Relaxed structures: NiAl(110) on Ti-ended Ti2AlC(0001) (211 MAX structure)

The metal film is strained to fit the substrate, and the learned potential PET-MAD placed it. DFT then relaxed the substrate's upper half and the film's two nearest planes, with the rest of the film rigid.

The substrate's slab alone (22 Al, 22 C and 44 Ti atoms), relaxed in r2SCAN+rVV10:
88
Lattice="-7.6235 2.6409 0 -3.0494 -10.5635 0 0 0 30.9193" pbc="T T F"
Al -6.099 -8.803 5.5
Al -3.05 -8.803 5.5
Al -7.624 -6.162 5.5
Al -4.574 -6.162 5.5
Al -9.149 -3.521 5.5
Al -6.099 -3.521 5.5
Al -3.05 -3.521 5.5
Al -7.624 -0.88 5.5
Al -4.574 -0.88 5.5
Al -1.525 -0.881 5.5
Al -6.099 1.76 5.5
Ti -4.575 -9.683 7.73
Ti -9.149 -7.043 7.73
Ti -6.099 -7.042 7.73
Ti -3.05 -7.043 7.73
Ti -7.624 -4.402 7.73
Ti -4.575 -4.402 7.73
Ti -1.525 -4.402 7.73
Ti -6.099 -1.761 7.73
Ti -3.05 -1.761 7.73
Ti -7.624 0.88 7.73
Ti -4.575 0.88 7.73
C -7.624 -7.923 8.892
C -4.574 -7.923 8.892
C -9.149 -5.282 8.892
C -6.099 -5.282 8.892
C -3.05 -5.282 8.892
C -7.624 -2.641 8.892
C -4.574 -2.641 8.892
C -1.525 -2.641 8.892
C -6.099 0 8.892
C -3.05 0 8.892
C 0 0 8.892
Ti -6.099 -8.803 10.03
Ti -3.049 -8.803 10.03
Ti -7.623 -6.162 10.03
Ti -4.574 -6.162 10.03
Ti -9.148 -3.521 10.03
Ti -6.099 -3.521 10.03
Ti -3.049 -3.521 10.03
Ti -7.623 -0.88 10.03
Ti -4.574 -0.88 10.03
Ti -1.525 -0.88 10.03
Ti -6.099 1.76 10.03
Al -4.574 -9.683 12.305
Al -9.148 -7.042 12.305
Al -6.099 -7.042 12.305
Al -3.049 -7.042 12.305
Al -7.623 -4.401 12.305
Al -4.574 -4.401 12.305
Al -1.525 -4.401 12.305
Al -6.099 -1.761 12.305
Al -3.049 -1.761 12.305
Al -7.623 0.88 12.305
Al -4.574 0.88 12.305
Ti -6.099 -8.802 14.572
Ti -3.05 -8.802 14.572
Ti -7.624 -6.161 14.572
Ti -4.575 -6.161 14.572
Ti -9.149 -3.52 14.572
Ti -6.099 -3.52 14.572
Ti -3.05 -3.52 14.572
Ti -7.624 -0.88 14.572
Ti -4.575 -0.88 14.572
Ti -1.525 -0.88 14.572
Ti -6.099 1.761 14.572
C -7.624 -7.922 15.747
C -4.575 -7.922 15.747
C -9.149 -5.281 15.747
C -6.099 -5.281 15.747
C -3.05 -5.281 15.747
C -7.624 -2.641 15.747
C -4.575 -2.641 15.747
C -1.525 -2.641 15.747
C -6.099 0 15.747
C -3.05 0 15.747
C -0.001 0 15.747
Ti -4.575 -9.683 16.864
Ti -9.149 -7.042 16.864
Ti -6.099 -7.042 16.864
Ti -3.05 -7.042 16.864
Ti -7.624 -4.401 16.864
Ti -4.575 -4.401 16.864
Ti -1.525 -4.401 16.864
Ti -6.099 -1.761 16.864
Ti -3.05 -1.761 16.864
Ti -7.624 0.88 16.864
Ti -4.575 0.88 16.864

The strained film alone (32 Al and 32 Ni atoms), relaxed in r2SCAN+rVV10:
64
Lattice="-7.6235 2.6409 0 -3.0494 -10.5635 0 0 0 30.9193" pbc="T T F"
Al -3.177 -9.098 18.989
Al -6.988 -7.778 18.989
Al -2.414 -6.457 18.989
Al -6.226 -5.137 18.989
Al -1.652 -3.817 18.989
Al -5.464 -2.496 18.989
Al -0.89 -1.176 18.989
Al -4.701 0.145 18.989
Ni -4.701 -7.118 19.197
Ni -8.513 -5.797 19.197
Ni -3.939 -4.477 19.197
Ni -7.751 -3.156 19.197
Ni -3.177 -1.836 19.197
Ni -6.988 -0.516 19.197
Ni -2.414 0.805 19.197
Ni -6.226 2.125 19.197
Al -5.083 -8.438 21.146
Al -8.895 -7.118 21.146
Al -4.321 -5.797 21.146
Al -8.133 -4.477 21.146
Al -3.559 -3.156 21.146
Al -7.37 -1.836 21.146
Al -2.796 -0.516 21.146
Al -6.608 0.805 21.146
Ni -2.796 -7.778 21.165
Ni -6.608 -6.458 21.165
Ni -2.034 -5.137 21.165
Ni -5.846 -3.817 21.165
Ni -1.272 -2.496 21.165
Ni -5.083 -1.176 21.165
Ni -0.509 0.145 21.165
Ni -4.321 1.465 21.165
Al -3.179 -9.098 23.2
Al -6.99 -7.778 23.2
Ni -4.703 -7.117 23.2
Al -2.416 -6.457 23.2
Ni -8.515 -5.797 23.2
Al -6.228 -5.137 23.2
Ni -3.941 -4.477 23.2
Al -1.654 -3.816 23.2
Ni -7.753 -3.156 23.2
Al -5.466 -2.496 23.2
Ni -3.179 -1.836 23.2
Al -0.892 -1.175 23.2
Ni -6.99 -0.515 23.2
Al -4.703 0.145 23.2
Ni -2.416 0.805 23.2
Ni -6.228 2.126 23.2
Al -5.085 -8.438 25.22
Ni -2.797 -7.778 25.22
Al -8.896 -7.117 25.22
Ni -6.609 -6.457 25.22
Al -4.322 -5.797 25.22
Ni -2.035 -5.137 25.22
Al -8.134 -4.476 25.22
Ni -5.847 -3.816 25.22
Al -3.56 -3.156 25.22
Ni -1.273 -2.496 25.22
Al -7.372 -1.836 25.22
Ni -5.084 -1.175 25.22
Al -2.797 -0.515 25.22
Ni -0.51 0.145 25.22
Al -6.609 0.805 25.22
Ni -4.322 1.465 25.22
